Relaxed structures: Fm-3m Rh(111) on P41212 SiO2(101)

13 cells of Rh(111) on 2 of SiO2(101), with [13-4] along [1-1-1]; the film is strained by +2.4% and +0.9% in the plane and −0.7% along its normal. The learned potential PET-MAD placed the film on the substrate, for up to three pairs of terminations. DFT then relaxed up to 6 Å on each side of the interface, with the rest of the substrate held and the rest of the film rigid, and the same atoms of each slab alone.

The strained slab of Fm-3m Rh(111) alone (Rh78), relaxed in r2SCAN+rVV10:
78
Lattice="4.9536 8.4577 0 -4.9536 8.4577 0 0 0 24" pbc="T T F"
Rh 0.839 1.805 6.648
Rh -1.066 3.758 6.647
Rh 1.602 4.408 6.649
Rh -2.971 5.71 6.648
Rh -0.303 6.361 6.648
Rh 2.365 7.011 6.648
Rh -2.206 8.311 6.648
Rh 0.457 8.962 6.648
Rh 3.127 9.613 6.648
Rh -1.447 10.913 6.647
Rh 1.221 11.565 6.648
Rh -0.685 13.517 6.648
Rh 0.077 16.119 6.648
Rh -0.681 2.234 8.759
Rh 0.082 4.836 8.759
Rh 2.749 5.487 8.76
Rh -1.824 6.788 8.76
Rh 0.843 7.439 8.759
Rh 3.51 8.09 8.759
Rh -3.73 8.739 8.759
Rh -1.062 9.391 8.76
Rh 1.606 10.041 8.759
Rh -2.967 11.342 8.759
Rh -0.299 11.993 8.759
Rh 2.367 12.644 8.759
Rh 0.462 14.595 8.759
Rh -0.293 0.711 10.906
Rh 0.468 3.313 10.905
Rh -1.437 5.265 10.905
Rh 1.231 5.916 10.906
Rh -3.342 7.217 10.906
Rh -0.675 7.868 10.906
Rh 1.993 8.518 10.906
Rh -2.58 9.819 10.906
Rh 0.088 10.47 10.905
Rh 2.755 11.121 10.906
Rh -1.818 12.423 10.905
Rh 0.849 13.072 10.906
Rh -1.056 15.024 10.906
Rh 0.854 1.794 13.093
Rh -1.051 3.745 13.093
Rh 1.616 4.396 13.093
Rh -2.957 5.697 13.093
Rh -0.289 6.348 13.093
Rh 2.378 6.998 13.093
Rh -2.195 8.3 13.093
Rh 0.473 8.95 13.093
Rh 3.14 9.601 13.093
Rh -1.432 10.902 13.093
Rh 1.235 11.553 13.093
Rh -0.67 13.504 13.093
Rh 0.092 16.107 13.093
Rh -0.668 2.217 15.241
Rh 0.094 4.819 15.241
Rh 2.761 5.47 15.241
Rh -1.811 6.771 15.241
Rh 0.856 7.422 15.241
Rh 3.523 8.072 15.241
Rh -3.716 8.723 15.241
Rh -1.049 9.373 15.241
Rh 1.618 10.024 15.241
Rh -2.954 11.325 15.241
Rh -0.287 11.976 15.241
Rh 2.38 12.627 15.241
Rh 0.475 14.578 15.241
Rh -0.28 0.694 17.353
Rh 0.482 3.296 17.353
Rh -1.423 5.248 17.353
Rh 1.244 5.899 17.353
Rh -3.328 7.2 17.353
Rh -0.661 7.851 17.353
Rh 2.006 8.501 17.353
Rh -2.566 9.802 17.353
Rh 0.101 10.453 17.353
Rh 2.769 11.104 17.353
Rh -1.804 12.405 17.353
Rh 0.863 13.055 17.353
Rh -1.042 15.007 17.353
